Relaxed structures: Cmc21 Si2N2O(010) on Pm-3m BaSnO3(100)

2 cells of Si2N2O(010) on 5 of BaSnO3(100), with [001] along [012]; the film is strained by +3.9% and −4.9% in the plane and −0.5% along its normal. The learned potential PET-MAD placed the film on the substrate, for up to three pairs of terminations. DFT then relaxed up to 6 Å on each side of the interface, with the rest of the substrate held and the rest of the film rigid, and the same atoms of each slab alone.

The interface (Ba25N56O103Si56Sn25), relaxed in r2SCAN+rVV10:
265
Lattice="4.1233 8.2465 0 -8.2465 4.1233 0 0 0 51.84" pbc="T T F"
Sn -2.063 2.06 6.584
O -0.001 2.059 6.565
O -6.182 4.122 6.565
O -2.059 4.122 6.565
Sn -6.187 6.184 6.584
O -4.124 6.182 6.565
Sn -2.063 6.184 6.584
O -0.001 6.182 6.565
Sn 2.06 6.184 6.584
O -6.182 8.245 6.565
O -2.059 8.245 6.565
O 2.064 8.245 6.565
O -4.124 10.306 6.565
Sn -2.063 10.307 6.584
O -0.001 10.306 6.565
O -2.062 2.061 8.61
Ba -4.125 4.12 8.556
Ba -0.002 4.12 8.556
O -6.185 6.184 8.61
O -2.062 6.184 8.61
O 2.062 6.184 8.61
Ba -4.125 8.243 8.556
Ba -0.002 8.243 8.556
Ba 4.122 8.243 8.556
O -2.062 10.307 8.61
O -4.123 2.061 10.666
Sn -2.061 2.06 10.672
O 0.001 2.061 10.666
O -6.183 4.122 10.667
O -2.059 4.122 10.667
Sn -6.184 6.183 10.672
O -4.123 6.184 10.666
Sn -2.061 6.183 10.672
O 0.001 6.184 10.666
Sn 2.062 6.183 10.672
O -6.183 8.245 10.667
O -2.059 8.245 10.667
O 2.064 8.245 10.667
O -4.122 10.308 10.666
Sn -2.061 10.306 10.672
Ba 0 0 12.726
O -2.062 2.062 12.726
Ba -4.123 4.123 12.726
Ba 0 4.123 12.726
O -6.185 6.185 12.726
O -2.062 6.185 12.726
O 2.062 6.185 12.726
Ba -4.123 8.246 12.726
Ba 0 8.246 12.726
O -2.062 10.308 12.726
O -4.123 2.062 14.788
Sn -2.062 2.062 14.788
O 0 2.062 14.788
O -6.185 4.123 14.788
O -2.062 4.123 14.788
O 2.062 4.123 14.788
Sn -6.185 6.185 14.788
O -4.123 6.185 14.788
Sn -2.062 6.185 14.788
O 0 6.185 14.788
Sn 2.062 6.185 14.788
O -2.062 8.247 14.788
O 2.062 8.246 14.788
O -4.123 10.308 14.788
Sn -2.062 10.308 14.788
Ba 0 0 16.85
O -2.062 2.062 16.85
Ba -4.123 4.123 16.85
Ba 0 4.123 16.85
O -6.185 6.185 16.85
O -2.062 6.185 16.85
O 2.062 6.185 16.85
Ba -4.123 8.246 16.85
Ba 0 8.246 16.85
O -2.062 10.308 16.85
O -4.123 2.062 18.911
Sn -2.062 2.062 18.911
O 0 2.062 18.911
O -6.185 4.123 18.911
O -2.062 4.123 18.911
O 2.062 4.123 18.911
Sn -6.185 6.185 18.911
O -4.123 6.185 18.911
Sn -2.062 6.185 18.911
O 0 6.185 18.911
Sn 2.062 6.185 18.911
O -2.062 8.247 18.911
O 2.062 8.246 18.911
O -4.123 10.308 18.911
Sn -2.062 10.308 18.911
O -2.002 6.127 20.947
O -2.048 2.157 20.963
Ba -4.173 4.118 20.952
Ba 0.047 4.116 20.964
O -6.216 6.177 20.981
O 1.975 6.205 20.982
Ba -4.143 8.279 20.996
Ba 0.015 8.258 20.986
O -1.972 10.27 20.989
Ba -4.107 12.35 20.997
O 2.018 4.128 22.874
O -6.178 4.162 22.942
Sn -2.045 6.162 22.93
O 2.068 8.269 22.913
O -4.087 10.31 22.868
Sn -2.065 2.032 22.983
O -4.048 6.178 23.026
O -4.059 2.094 23.097
Sn -6.212 6.216 23.062
Sn 2.082 6.215 23.069
O -2.076 8.194 23.117
Sn -2.05 10.33 23.078
O -0.085 2.039 23.225
O -2 4.115 23.324
O -0.075 6.186 23.272
Ba -4.175 4.262 25.02
O 2.263 6.056 25.008
O -6.162 6.278 25.04
Ba -4.167 8.347 25.11
O -2.066 10.421 25.068
Ba -8.103 4.097 25.285
Ba 0.275 4.196 25.327
Ba -0.392 8.173 25.44
O 1.868 9.173 25.848
O -2.753 6.142 26.235
Si -2.191 1.497 27.354
N -1.158 2.791 27.359
N 0.746 6.637 27.379
N -2.679 8.481 27.422
N -4.905 4.333 27.451
Si -2.862 6.828 27.702
O 0.266 10.01 27.71
Si -5.032 2.812 27.956
O -4.849 10.073 28.232
O -7.006 5.901 28.306
Si 2.065 6.893 28.392
Si -0.134 5.884 28.55
Si -0.064 2.756 28.6
Si -5.463 5.43 28.589
N 2.445 8.542 28.611
Si -3.327 9.462 28.583
O -1.703 6.127 28.702
N -4.345 6.704 28.726
N 0.479 4.327 28.889
N -2.278 10.782 28.863
N 1.169 6.426 30.012
Si -1.107 0.662 30.226
N -0.682 2.292 30.162
N -5.44 4.681 30.193
N -3.358 8.781 30.178
Si -4.363 7.432 30.298
Si -6.529 3.384 30.367
Si 1.092 4.703 30.425
O -3.969 12.039 30.605
O -5.854 7.956 30.795
O -2.874 3.784 31.015
O -0.826 7.964 31.03
Si -1.326 3.337 31.34
Si -4.16 4.756 31.34
Si 0.696 7.492 31.341
Si -2.131 8.906 31.345
N -0.224 4.63 31.53
N -3.72 6.383 31.498
N 1.809 8.758 31.472
N -1.735 10.548 31.526
N -1.273 2.58 32.89
N -4.795 4.339 32.889
N 0.788 6.703 32.89
N -2.733 8.462 32.889
Si -2.351 1.279 33.055
Si -5.186 2.695 33.053
Si -0.29 5.402 33.055
Si -3.125 6.818 33.053
O -1.824 5.875 33.382
O 0.237 9.999 33.382
O -6.979 5.872 33.748
O -4.918 9.996 33.748
Si -0.032 2.694 34.073
Si -5.443 5.402 34.073
Si 2.03 6.817 34.073
Si -3.381 9.525 34.073
N 0.358 4.338 34.238
N -4.367 6.705 34.236
N 2.42 8.461 34.238
N -2.305 10.828 34.236
N -0.672 2.277 35.62
N -5.396 4.642 35.621
N 1.39 6.4 35.62
N -3.335 8.765 35.621
Si -1.063 0.633 35.785
Si -6.475 3.341 35.786
Si 0.999 4.757 35.785
Si -4.413 7.464 35.786
O -5.948 7.937 36.114
O -3.886 12.06 36.114
O -2.856 3.811 36.479
O -0.794 7.934 36.479
Si -1.32 3.34 36.805
Si -4.155 4.756 36.804
Si 0.742 7.464 36.805
Si -2.093 8.879 36.804
N -0.244 4.644 36.968
N -3.765 6.399 36.97
N 1.818 8.767 36.968
N -1.704 10.522 36.97
N -1.273 2.58 38.352
N -4.795 4.339 38.352
N 0.788 6.703 38.352
N -2.733 8.462 38.352
Si -2.351 1.279 38.518
Si -5.186 2.695 38.516
Si -0.29 5.402 38.518
Si -3.125 6.818 38.516
O -1.824 5.875 38.845
O 0.237 9.999 38.845
O -6.979 5.872 39.211
O -4.918 9.996 39.211
Si -0.032 2.694 39.536
Si -5.443 5.402 39.536
Si 2.03 6.817 39.536
Si -3.381 9.525 39.536
N 0.358 4.338 39.701
N -4.367 6.705 39.699
N 2.42 8.461 39.701
N -2.305 10.828 39.699
N -0.668 2.275 41.081
N -5.397 4.642 41.082
N 1.393 6.399 41.081
N -3.336 8.765 41.082
Si -1.073 0.633 41.253
Si -6.47 3.333 41.253
Si 0.988 4.756 41.253
Si -4.409 7.457 41.253
O -5.956 7.924 41.586
O -3.894 12.047 41.586
O -2.871 3.784 41.956
O -0.809 7.907 41.956
Si -1.326 3.344 42.258
Si -4.147 4.758 42.258
Si 0.735 7.467 42.258
Si -2.085 8.881 42.258
N -0.254 4.649 42.432
N -3.745 6.397 42.428
N 1.808 8.773 42.432
N -1.683 10.521 42.428
N -1.225 2.538 43.798
N -4.854 4.355 43.796
N 0.837 6.662 43.798
N -2.792 8.479 43.796
Si -2.337 1.255 44.046
Si -5.216 2.697 44.043
Si -0.275 5.378 44.046
Si -3.154 6.82 44.043
O -1.792 5.946 44.283
O 0.269 10.07 44.283
Si 0.134 2.866 44.739
Si -5.41 5.637 44.739
Si 2.196 6.99 44.739
Si -3.349 9.761 44.739
O -7.019 5.799 44.866
O -4.958 9.922 44.866
N 0.387 4.375 45.219
N -4.357 6.75 45.211
N 2.449 8.498 45.219
N -2.296 10.873 45.211
